Relaxed structures from a DFT study of an O vacancy near the interface of amorphous Al2O3 on amorphous InGaZnO4

They can include metastable forms and reference structures, such as a clean host or a free molecule. Learned potentials proposed many of the starting structures, and made any amorphous part.

A reaction's end (Al52Ga20H2In20O157Zn20), relaxed in r2SCAN:
271
Lattice="11 0 0 0 11 0 0 0 25.6374" pbc="T T T"
O 7.585 9.486 0.22
O 0.292 9.923 0.239
Ga 8.31 3.759 0.317
In 2.582 3.954 0.494
Zn 6.957 0.257 0.679
Zn 3.568 0.543 0.688
O 5.721 7.192 0.66
In 9.423 9.094 1.047
Ga 5.705 5.305 1.075
O 8.98 5.329 1.11
In 3.593 7.52 1.076
O 1.404 7.726 1.132
O 5.857 3.231 1.17
In 10.96 6.149 1.174
O 3.85 5.392 1.314
O 3.095 2.206 1.643
O 9.099 2.659 1.6
Zn 0.001 2.896 1.642
O 3.356 9.817 1.604
O 0.423 0.974 1.744
Zn 1.478 9.648 1.838
O 0.947 4.473 2.17
O 5.829 0.283 2.346
O 9.649 7.549 2.529
O 8.804 10.605 2.455
Ga 5.802 2.116 2.564
O 6.404 5.552 2.861
Zn 8.459 5.816 2.974
Ga 10.376 0.307 3.085
O 4.318 7.699 3.083
Ga 2.846 2.028 3.438
Zn 8.86 2.88 3.497
O 0.404 9.729 3.486
In 4.282 9.88 3.499
O 1.057 6.712 3.682
O 7.17 2.092 3.804
O 4.601 2.687 3.878
Zn 4.995 4.697 3.964
Ga 1.346 4.871 3.962
Ga 10.746 7.979 3.96
In 7.392 10.923 4.119
O 2.917 0.37 4.181
Zn 2.883 7.109 4.241
O 1.621 3.006 4.346
O 9.382 4.538 4.264
In 6.05 7.319 4.289
O 10.107 1.468 4.484
O 6.042 9.386 4.463
O 3.211 5.183 4.556
O 7.946 6.869 4.983
Zn 1.596 10.181 5.025
O 2.945 8.822 5.097
Ga 5.716 2.433 5.487
O 6.188 4.234 5.517
O 8.767 10.076 5.491
Zn 0.098 2.984 5.635
O 10.66 8.121 5.758
O 6.589 0.904 5.917
O 0.858 4.927 5.886
In 8.294 4.957 5.973
O 5.044 6.814 6.104
In 2.788 4.072 6.393
In 9.778 0.569 6.492
O 4.139 2.361 6.56
In 8.679 8.225 6.576
Zn 0.287 6.539 6.737
O 0.829 10.753 6.715
In 3.861 8.284 6.905
Zn 2.72 0.959 6.999
O 9.674 2.677 6.999
O 1.462 2.553 7.144
O 4.141 10.398 7.21
Zn 5.65 5.399 7.353
O 9.41 6.279 7.384
O 1.742 7.682 7.598
In 6.397 10.78 7.601
O 7.021 8.746 7.735
O 7.399 4.435 7.8
Ga 0.809 9.297 7.889
O 4.005 4.518 8.047
O 8.432 0.419 8.129
In 8.041 2.55 8.529
Ga 4.411 2.7 8.537
O 10.1 9.035 8.579
O 6.053 1.85 8.666
In 0.196 3.096 8.754
O 3.277 1.192 8.998
Zn 8.508 5.52 9.022
O 4.147 8.355 9.026
Ga 3.884 10.266 9.09
O 5.909 6.126 9.259
O 1.935 9.784 9.333
O 10.889 1.141 9.437
O 9.399 3.812 9.647
Zn 2.266 7.588 9.564
In 6.261 8.16 9.63
O 5.775 10.342 9.656
Zn 1.592 0.586 9.995
O 1.647 3.934 9.976
In 9.339 10.932 9.986
Ga 9.98 7.901 10.096
O 8.307 7.072 10.215
Ga 4.687 5.233 10.283
O 0.49 6.927 10.335
O 4.49 3.381 10.371
Zn 6.112 1.107 10.582
O 8.042 1.493 10.588
O 3.236 6.41 10.765
H 3.707 10.958 10.819
Ga 2.817 3.027 11.159
H 3.492 10.311 11.197
O 9.761 9.365 11.262
O 2.107 1.413 11.639
In 1.163 5.342 11.586
In 9.183 2.833 11.725
O 5.485 5.771 12.014
Zn 7.58 6.256 11.964
O 5.695 8.491 11.998
Ga 4.312 7.231 12.098
O 10.939 3.696 12.249
O 5.225 1.094 12.272
O 8.113 4.508 12.401
O 2.814 4.247 12.508
O 10.113 1.065 12.727
Zn 4.668 10.287 12.824
Ga 0.926 1.278 13.04
O 8.265 7.784 13.147
Ga 9.836 8.941 13.063
Ga 2.437 9.287 13.293
O 0.598 8.339 13.369
Zn 4.327 4.723 13.493
O 3.245 7.367 13.517
O 0.593 5.638 13.618
Ga 5.963 1.95 13.686
O 7.808 2.156 13.773
Ga 6.664 8.45 13.751
O 5.875 3.754 14.025
Al 0.058 4.021 14.042
O 1.436 10.799 13.993
Al 7.74 4.037 14.061
O 6.252 10.192 14.126
O 1.007 2.552 14.317
O 9.458 9.925 14.55
Al 0.702 7.041 14.582
In 9.335 1.048 14.777
O 9.438 3.84 14.834
O 7.447 5.578 15.023
O 5.736 7.617 15.23
O 3.064 9.229 15.183
O 4.128 5.695 15.331
Al 3.627 7.514 15.342
O 5.335 1.43 15.403
O 10.216 7.251 15.514
O 1.969 6.771 15.741
Al 1.893 10.443 15.691
Al 6.212 10.928 15.734
O 3.083 3.405 15.826
Al 5.822 5.717 15.845
Al 8.68 6.474 15.99
Al 9.818 8.97 16
Al 1.406 2.523 16.074
O 0.671 4.271 16.093
Al 2.442 5.052 16.089
O 7.865 0.29 16.25
O 2.243 1.004 16.337
O 10.534 1.882 16.44
Al 4.608 2.76 16.417
O 8.206 8.217 16.359
O 0.412 9.68 16.42
Al 9.828 3.584 16.655
O 5.749 4.11 16.774
O 5.535 9.741 16.829
Al 6.532 8.216 16.948
O 8.079 2.818 17.225
O 8.934 5.162 17.178
O 3.954 7.657 17.302
O 6.63 6.394 17.387
Al 7.289 4.336 17.615
O 2.708 10.166 17.739
Al 7.919 1.167 17.786
O 4.294 1.946 17.94
O 2.526 5.214 17.861
Al 4.17 9.308 17.85
O 1.534 2.591 18.077
Al 0.96 9.588 18.13
Al 2.63 1.063 18.165
Al 2.73 6.877 18.348
O 10.311 3.52 18.497
O 6.493 0.549 18.644
Al 1.159 4.315 18.646
O 1.371 7.945 18.578
Al 10.892 1.809 18.682
O 6.777 8.509 18.726
O 10.199 9.103 18.655
O 9.329 0.84 18.786
O 0.862 0.224 18.862
O 0.122 5.751 18.911
Al 9.462 5.046 19.23
Al 7.215 6.792 19.154
O 7.48 4.736 19.331
Al 10.693 7.442 19.309
O 8.948 6.827 19.36
Al 5.122 1.521 19.477
O 4.561 9.347 19.635
Al 9.48 10.329 19.695
Al 6.389 9.977 19.791
O 3.338 0.899 19.906
O 3.467 6.747 19.955
O 1.889 4.256 20.353
O 5.959 6.391 20.353
O 0.45 1.938 20.478
O 5.998 2.805 20.462
O 7.987 10.204 20.533
Al 0.976 0.218 20.746
Al 4.855 7.77 20.745
Al 6.165 4.627 20.786
O 5.571 0.355 20.881
O 2.062 9.767 20.862
O 9.786 4.701 20.959
O 0.112 7.476 21.034
Al 3.76 10.474 20.954
Al 2.963 5.484 21.069
O 10.438 10.41 21.127
Al 1.319 3.016 21.492
O 6.21 8.778 21.47
O 4.392 4.58 21.639
Al 6.606 1.658 21.823
Al 0.073 5.78 21.832
Al 1.671 8.18 21.787
O 3.625 8.259 22.011
O 1.846 6.29 22.174
Al 7.595 9.62 22.15
O 8.273 2.343 22.259
O 7.197 4.86 22.304
Al 8.876 4.195 22.398
O 2.711 2.464 22.509
O 1.015 0.482 22.562
O 0.468 3.996 22.654
O 3.878 10.937 22.769
Al 4.16 3.38 22.921
Al 10.616 10.255 22.9
O 6.991 0.107 23.019
O 9.066 9.085 23.008
O 5.623 2.404 23.133
O 9.796 5.938 23.106
Al 2.489 0.866 23.323
O 0.776 8.868 23.288
O 5.035 6.443 23.61
Al 4.158 7.915 23.636
Al 6.59 5.765 23.711
Al 9.291 7.466 23.769
Al 5.357 10.832 23.752
Al 8.714 1.729 23.88
O 10.007 0.541 24.207
O 9.326 3.545 24.211
O 7.591 7.168 24.198
Al 0.11 3.952 24.342
O 5.371 9.127 24.258
O 4.073 3.487 24.689
O 2.844 8.057 24.77
O 2.166 0.545 24.983
Al 5.725 2.651 25.023
Al 1.059 8.399 25.018
O 6.71 4.614 25.098
O 5.207 0.817 25.236
O 7.512 1.958 25.186
O 1.005 5.168 25.22
O 10.278 7.669 25.236
Al 6.572 8.226 25.204
O 0.604 2.591 25.348
Al 0.459 0.757 25.51

A reaction's end (Al52Ga20H2In20O157Zn20), relaxed in r2SCAN:
271
Lattice="11 0 0 0 11 0 0 0 25.6374" pbc="T T T"
O 7.581 9.49 0.248
Ga 8.316 3.768 0.32
O 0.281 9.919 0.251
In 2.587 3.965 0.505
Zn 6.931 0.261 0.652
Zn 3.556 0.544 0.664
O 5.724 7.212 0.757
Ga 5.707 5.317 1.093
O 8.97 5.34 1.135
In 3.576 7.514 1.118
In 9.416 9.088 1.068
O 5.846 3.238 1.186
In 10.946 6.142 1.169
O 1.379 7.721 1.174
O 3.85 5.387 1.358
O 3.092 2.206 1.644
O 9.115 2.671 1.605
Zn 0.021 2.9 1.639
O 3.354 9.831 1.617
O 0.437 0.974 1.745
Zn 1.476 9.651 1.843
O 0.943 4.493 2.199
O 5.853 0.297 2.36
O 8.826 10.607 2.475
Ga 5.82 2.128 2.578
O 9.671 7.557 2.572
O 6.4 5.554 2.893
Zn 8.459 5.839 2.99
Ga 10.396 0.312 3.09
O 4.271 7.709 3.139
Ga 2.865 2.033 3.438
Zn 8.877 2.896 3.494
O 0.436 9.746 3.521
In 4.293 9.887 3.5
O 7.181 2.119 3.832
O 1.091 6.732 3.787
O 4.615 2.695 3.9
Zn 4.984 4.7 3.965
Ga 1.365 4.884 3.99
Ga 10.777 8.002 3.994
In 7.393 10.928 4.106
O 2.958 0.385 4.192
O 9.391 4.553 4.273
In 6.027 7.322 4.306
O 1.655 3.015 4.361
Zn 2.899 7.141 4.387
O 10.128 1.484 4.484
O 6.053 9.387 4.456
O 3.224 5.192 4.617
O 7.934 6.872 4.99
Zn 1.637 10.233 5.046
O 2.984 8.873 5.213
Ga 5.748 2.442 5.498
O 6.18 4.259 5.548
O 8.778 10.061 5.454
Zn 0.157 2.946 5.653
O 10.683 8.137 5.81
O 6.603 0.901 5.927
O 0.871 4.891 5.934
In 8.31 4.972 5.971
O 5.03 6.854 6.145
In 2.813 4.059 6.424
In 9.78 0.552 6.453
In 8.673 8.224 6.546
O 4.188 2.384 6.619
O 0.801 10.755 6.714
Zn 0.299 6.517 6.755
O 9.752 2.649 7.03
In 3.896 8.336 7.023
Zn 2.807 0.92 7.136
O 1.536 2.502 7.181
Zn 5.685 5.401 7.319
O 9.413 6.296 7.388
O 4.212 10.422 7.414
O 1.745 7.642 7.643
In 6.41 10.802 7.636
O 7.028 8.76 7.701
O 7.448 4.425 7.803
Ga 0.787 9.263 7.831
O 8.472 0.42 8.114
O 4.027 4.551 8.117
In 8.119 2.556 8.52
Ga 4.451 2.705 8.572
O 6.11 1.888 8.66
O 10.115 9.04 8.655
In 0.242 3.036 8.766
Zn 8.563 5.511 9.026
O 3.361 1.217 9.127
O 4.21 8.348 9.144
O 5.936 6.126 9.23
O 1.958 9.789 9.216
Ga 3.973 10.259 9.371
O 10.941 1.142 9.587
Zn 2.2 7.653 9.619
In 6.347 8.145 9.593
O 9.468 3.824 9.672
O 5.962 10.348 9.754
Zn 1.664 0.511 10.032
O 1.667 3.91 9.996
In 9.372 10.894 9.962
Ga 4.584 5.265 10.094
O 8.289 7.059 10.233
Ga 9.964 7.894 10.161
O 4.522 3.426 10.4
O 0.437 6.868 10.388
Zn 6.182 1.249 10.535
O 8.111 1.501 10.559
O 3.179 6.391 10.753
H 3.756 10.279 11.094
Ga 2.86 3.002 11.161
H 1.83 9.084 11.295
O 9.686 9.352 11.324
In 1.066 5.235 11.591
O 2.185 1.382 11.655
In 9.204 2.791 11.745
O 5.453 5.813 11.99
Zn 7.528 6.229 11.962
Ga 4.28 7.242 12.007
O 5.665 8.502 11.992
O 5.263 1.27 12.199
Zn 5.046 10.375 12.236
O 0.024 3.482 12.323
O 8.21 4.532 12.414
O 2.766 4.215 12.544
O 10.111 0.935 12.744
Ga 1.813 9.028 12.818
Ga 0.911 1.263 12.943
Ga 9.605 8.976 13.142
O 8.152 7.777 13.171
Zn 4.39 4.666 13.345
O 3.225 7.846 13.368
O 0.289 8.197 13.468
O 0.41 5.571 13.601
Ga 6 1.995 13.675
O 7.844 2.156 13.71
O 1.621 10.635 13.731
Ga 6.572 8.461 13.765
O 5.935 3.8 14.013
O 6.262 10.249 14.002
Al 0.093 3.91 14.127
Al 7.798 4.054 14.062
O 0.943 2.34 14.392
Al 0.481 6.909 14.674
O 9.491 9.931 14.683
In 9.373 1.07 14.794
O 9.441 3.719 14.875
O 7.473 5.59 15.015
O 4.108 5.706 15.138
Al 3.594 7.518 15.19
O 5.658 7.614 15.174
O 5.363 1.46 15.371
O 1.968 6.757 15.546
O 3.221 9.299 15.48
Al 1.874 10.444 15.466
Al 6.272 10.959 15.628
Al 5.803 5.71 15.75
O 3.097 3.378 15.806
O 10.162 7.22 15.767
O 0.718 4.245 15.974
Al 2.463 5.046 16.018
Al 1.445 2.47 16.118
Al 8.547 6.524 16.144
O 7.877 0.359 16.217
Al 9.824 8.988 16.207
O 2.258 0.902 16.321
O 8.119 8.298 16.336
O 0.521 9.679 16.348
Al 4.618 2.756 16.417
O 10.535 1.861 16.541
Al 9.768 3.541 16.702
O 5.71 4.154 16.748
O 5.602 9.792 16.74
Al 6.472 8.236 16.984
Al 3.959 9.359 17.093
O 8.917 5.125 17.197
O 4.014 7.607 17.224
O 8.033 2.831 17.261
O 6.697 6.402 17.311
Al 7.243 4.361 17.628
Al 7.9 1.173 17.785
O 2.516 5.267 17.789
O 4.3 1.959 17.939
O 1.567 2.586 18.044
O 2.82 10.191 18.005
Al 1.058 9.623 18.076
Al 2.667 1.04 18.207
Al 2.809 6.917 18.36
O 10.165 9.115 18.445
O 10.328 3.516 18.495
O 1.381 7.946 18.478
O 6.467 0.575 18.607
Al 10.875 1.787 18.646
Al 1.199 4.321 18.646
O 6.761 8.51 18.719
O 0.846 0.223 18.839
O 9.292 0.81 18.796
O 0.135 5.739 18.883
Al 9.461 5.06 19.195
Al 7.213 6.815 19.175
Al 10.726 7.442 19.215
O 7.458 4.793 19.329
O 8.964 6.858 19.267
Al 5.12 1.567 19.505
Al 9.428 10.261 19.649
Al 6.331 10.043 19.673
O 4.661 9.342 19.876
O 3.358 0.969 19.956
O 3.454 6.755 19.976
O 1.913 4.239 20.337
O 0.446 1.93 20.447
O 5.943 6.424 20.352
O 5.987 2.873 20.46
O 7.925 10.048 20.492
Al 0.941 0.201 20.728
Al 6.144 4.677 20.817
O 5.654 0.429 20.884
O 9.746 4.748 20.931
Al 4.877 7.821 20.854
O 2.054 9.771 20.865
Al 3.751 10.483 20.924
O 0.115 7.514 20.953
Al 2.94 5.503 21.086
O 10.403 10.372 21.076
Al 1.302 3.01 21.48
O 4.372 4.624 21.685
Al 6.604 1.704 21.832
Al 0.02 5.825 21.789
Al 1.669 8.177 21.789
O 6.208 8.593 21.845
O 3.553 8.166 22.09
O 1.766 6.263 22.16
Al 7.566 9.591 22.171
O 8.273 2.371 22.261
O 7.191 4.894 22.325
Al 8.88 4.222 22.404
O 0.985 0.471 22.537
O 2.685 2.474 22.527
O 0.389 3.963 22.624
O 3.886 10.934 22.744
Al 4.138 3.394 22.94
Al 10.593 10.236 22.878
O 7.008 0.119 23.042
O 9.067 9.092 23.018
O 5.622 2.447 23.139
O 9.77 5.971 23.082
Al 2.474 0.846 23.293
O 0.758 8.856 23.288
Al 6.588 5.785 23.746
Al 4.151 7.914 23.697
Al 5.357 10.812 23.749
O 5.018 6.433 23.765
Al 9.267 7.48 23.791
Al 8.694 1.721 23.878
O 10 0.541 24.199
O 9.316 3.561 24.228
Al 0.109 3.928 24.33
O 7.592 7.167 24.279
O 5.3 9.153 24.391
O 4.062 3.493 24.706
O 2.815 8.039 24.818
O 2.154 0.524 24.957
Al 5.721 2.667 25.029
Al 1.043 8.396 25.03
O 6.713 4.616 25.124
O 5.199 0.834 25.224
O 7.507 1.968 25.197
O 0.995 5.147 25.221
O 0.603 2.578 25.348
O 10.273 7.663 25.251
Al 6.544 8.228 25.254
Al 0.45 0.747 25.5

A reaction's end (Al52Ga20H2In20O157Zn20), relaxed in HSE06:
271
Lattice="11 0 0 0 11 0 0 0 25.6374" pbc="T T T"
O 7.582 9.468 0.215
O 0.269 9.911 0.224
Ga 8.31 3.757 0.302
In 2.591 3.956 0.483
Zn 6.921 0.231 0.647
O 5.707 7.199 0.636
Zn 3.554 0.549 0.671
In 9.412 9.077 1.036
Ga 5.695 5.315 1.058
O 8.991 5.322 1.088
In 10.961 6.137 1.147
In 3.588 7.524 1.052
O 1.399 7.715 1.108
O 5.846 3.227 1.162
O 3.843 5.403 1.279
O 3.067 2.213 1.632
O 9.091 2.676 1.601
Zn 10.998 2.887 1.611
O 3.346 9.816 1.587
O 0.401 0.958 1.722
Zn 1.468 9.648 1.811
O 0.932 4.471 2.169
O 5.818 0.284 2.318
O 9.661 7.537 2.506
O 8.811 10.566 2.471
Ga 5.814 2.106 2.551
O 6.387 5.566 2.845
Zn 8.451 5.802 2.943
Ga 10.375 0.292 3.075
O 4.31 7.704 3.057
Ga 2.851 2.022 3.429
Zn 8.857 2.857 3.504
O 0.413 9.722 3.474
In 4.275 9.879 3.467
O 1.071 6.708 3.676
O 7.169 2.055 3.798
O 4.609 2.669 3.862
Ga 10.759 7.97 3.928
Zn 5.004 4.676 3.961
Ga 1.361 4.867 3.951
O 2.915 0.356 4.146
In 7.389 10.909 4.113
Zn 2.891 7.104 4.226
O 1.64 3.005 4.35
O 9.327 4.535 4.263
In 6.027 7.327 4.271
O 6.035 9.386 4.405
O 10.12 1.453 4.476
O 3.22 5.176 4.55
O 7.908 6.881 4.974
Zn 1.603 10.17 5.017
O 2.958 8.816 5.09
Ga 5.709 2.413 5.481
O 6.183 4.211 5.508
O 8.748 10.084 5.502
Zn 0.111 2.983 5.646
O 10.632 8.11 5.72
O 6.578 0.887 5.914
O 0.867 4.926 5.869
In 8.255 4.986 5.951
O 5.052 6.833 6.1
In 2.789 4.053 6.37
In 9.781 0.556 6.483
In 8.664 8.218 6.535
O 4.142 2.347 6.554
Zn 0.282 6.549 6.71
O 0.828 10.74 6.713
In 3.858 8.292 6.892
Zn 2.732 0.965 7.021
O 9.703 2.633 7.014
O 1.472 2.561 7.158
O 4.154 10.394 7.206
Zn 5.636 5.399 7.36
O 9.396 6.294 7.353
O 1.734 7.7 7.599
In 6.419 10.786 7.607
O 7.054 8.762 7.741
O 7.413 4.436 7.78
Ga 0.827 9.317 7.921
O 3.999 4.5 8.004
O 8.446 0.426 8.131
In 8.058 2.553 8.521
Ga 4.426 2.708 8.536
O 10.134 9.06 8.627
O 6.074 1.865 8.679
In 0.205 3.066 8.768
O 3.305 1.19 9.008
Zn 8.538 5.519 9
O 4.166 8.354 8.994
Ga 3.904 10.262 9.075
O 5.909 6.121 9.272
O 1.976 9.792 9.347
O 10.924 1.127 9.475
O 9.408 3.796 9.634
Zn 2.279 7.577 9.56
In 6.263 8.15 9.599
O 5.78 10.334 9.646
Zn 1.63 0.584 10.035
O 1.622 3.941 9.991
In 9.365 10.925 9.971
Ga 9.989 7.912 10.126
O 8.328 7.061 10.216
Ga 4.711 5.251 10.339
O 4.474 3.41 10.36
O 0.498 6.936 10.366
Zn 6.156 1.089 10.59
O 8.084 1.48 10.595
H 3.743 0.028 10.85
O 3.269 6.444 10.774
H 3.509 10.356 11.146
Ga 2.81 3.055 11.159
O 9.748 9.376 11.285
In 1.152 5.349 11.602
O 2.115 1.443 11.668
In 9.186 2.831 11.742
O 5.492 5.791 12.043
Zn 7.602 6.257 11.977
O 5.707 8.498 12.018
Ga 4.319 7.256 12.122
O 5.267 1.094 12.281
O 10.92 3.725 12.258
O 8.107 4.494 12.413
O 2.823 4.286 12.49
O 10.129 1.107 12.784
Zn 4.681 10.296 12.84
Ga 0.945 1.295 13.08
Ga 9.832 8.941 13.085
O 8.265 7.789 13.164
Ga 2.436 9.291 13.323
O 0.593 8.344 13.396
Zn 4.322 4.736 13.519
O 3.253 7.366 13.542
O 0.599 5.643 13.636
Ga 5.971 1.954 13.708
O 7.812 2.163 13.808
Ga 6.665 8.455 13.768
O 5.873 3.756 14.035
Al 0.049 4.032 14.044
O 1.441 10.809 14.019
Al 7.741 4.038 14.077
O 6.258 10.192 14.154
O 1.035 2.595 14.328
Al 0.7 7.042 14.603
O 9.457 9.928 14.568
In 9.327 1.046 14.799
O 9.443 3.866 14.849
O 7.446 5.574 15.042
O 5.744 7.614 15.244
O 3.05 9.222 15.206
O 5.334 1.433 15.417
O 4.129 5.696 15.355
Al 3.619 7.51 15.361
O 10.209 7.249 15.527
Al 1.889 10.443 15.717
O 3.084 3.409 15.849
O 1.966 6.764 15.759
Al 6.211 10.931 15.755
Al 5.822 5.716 15.86
Al 8.673 6.473 16.009
Al 9.817 8.964 16.01
Al 1.401 2.532 16.09
O 0.674 4.274 16.143
Al 2.441 5.051 16.114
O 7.861 0.3 16.265
O 2.232 1.009 16.352
O 10.528 1.89 16.425
Al 4.607 2.762 16.433
O 8.207 8.215 16.377
O 0.405 9.675 16.436
Al 9.833 3.588 16.665
O 5.751 4.108 16.786
O 5.534 9.739 16.841
Al 6.527 8.211 16.956
O 8.083 2.823 17.238
O 8.935 5.163 17.195
O 3.949 7.658 17.311
O 6.634 6.389 17.395
Al 7.291 4.339 17.622
O 2.699 10.167 17.74
Al 7.918 1.175 17.797
O 2.527 5.217 17.881
Al 4.163 9.309 17.851
O 4.289 1.943 17.95
O 1.527 2.587 18.091
Al 0.954 9.585 18.142
Al 2.625 1.063 18.172
Al 2.725 6.88 18.356
O 10.311 3.519 18.507
Al 1.146 4.318 18.639
O 1.367 7.945 18.591
O 6.493 0.554 18.65
Al 10.894 1.812 18.7
O 6.76 8.498 18.733
O 10.198 9.099 18.664
O 9.333 0.842 18.787
O 0.856 0.222 18.871
O 0.114 5.753 18.916
Al 9.457 5.05 19.232
Al 7.211 6.785 19.162
O 7.472 4.739 19.337
Al 10.687 7.441 19.316
O 8.942 6.826 19.364
Al 5.117 1.515 19.482
O 4.553 9.35 19.633
Al 9.482 10.332 19.693
Al 6.382 9.974 19.792
O 3.338 0.891 19.906
O 3.471 6.748 19.958
O 1.882 4.261 20.352
O 5.957 6.39 20.363
O 0.451 1.933 20.486
O 5.988 2.806 20.463
O 7.985 10.2 20.521
Al 4.856 7.772 20.74
Al 0.969 0.213 20.751
Al 6.159 4.626 20.791
O 5.57 0.356 20.883
O 2.052 9.764 20.863
O 9.779 4.699 20.958
O 0.105 7.471 21.038
Al 3.75 10.464 20.95
Al 2.959 5.485 21.065
O 10.428 10.412 21.127
Al 1.319 3.021 21.487
O 6.206 8.789 21.459
O 4.382 4.577 21.643
Al 6.603 1.663 21.815
Al 0.07 5.775 21.824
Al 1.662 8.176 21.782
O 3.622 8.267 22.001
Al 7.593 9.625 22.138
O 1.842 6.293 22.164
O 8.263 2.349 22.251
O 7.189 4.856 22.307
Al 8.87 4.2 22.396
O 2.701 2.46 22.509
O 1.005 0.473 22.561
O 0.466 3.999 22.646
O 3.868 10.939 22.758
Al 4.154 3.368 22.914
Al 10.607 10.248 22.895
O 6.997 0.113 23.009
O 9.057 9.08 22.997
O 5.613 2.392 23.128
O 9.792 5.933 23.098
Al 2.477 0.86 23.314
O 0.764 8.861 23.28
O 5.042 6.465 23.601
Al 4.156 7.93 23.624
Al 6.584 5.767 23.707
Al 5.355 10.846 23.723
Al 9.29 7.463 23.754
Al 8.7 1.726 23.866
O 9.989 0.535 24.191
O 9.32 3.542 24.198
O 7.592 7.166 24.184
O 5.373 9.142 24.238
Al 0.104 3.935 24.328
O 4.072 3.483 24.678
O 2.841 8.063 24.757
O 2.15 0.535 24.971
Al 5.72 2.647 25.016
Al 1.05 8.396 25.006
O 6.703 4.622 25.1
O 5.199 0.815 25.216
O 7.505 1.962 25.175
O 1.007 5.133 25.22
O 10.274 7.662 25.222
Al 6.564 8.223 25.178
O 0.581 2.57 25.327
Al 0.44 0.745 25.49
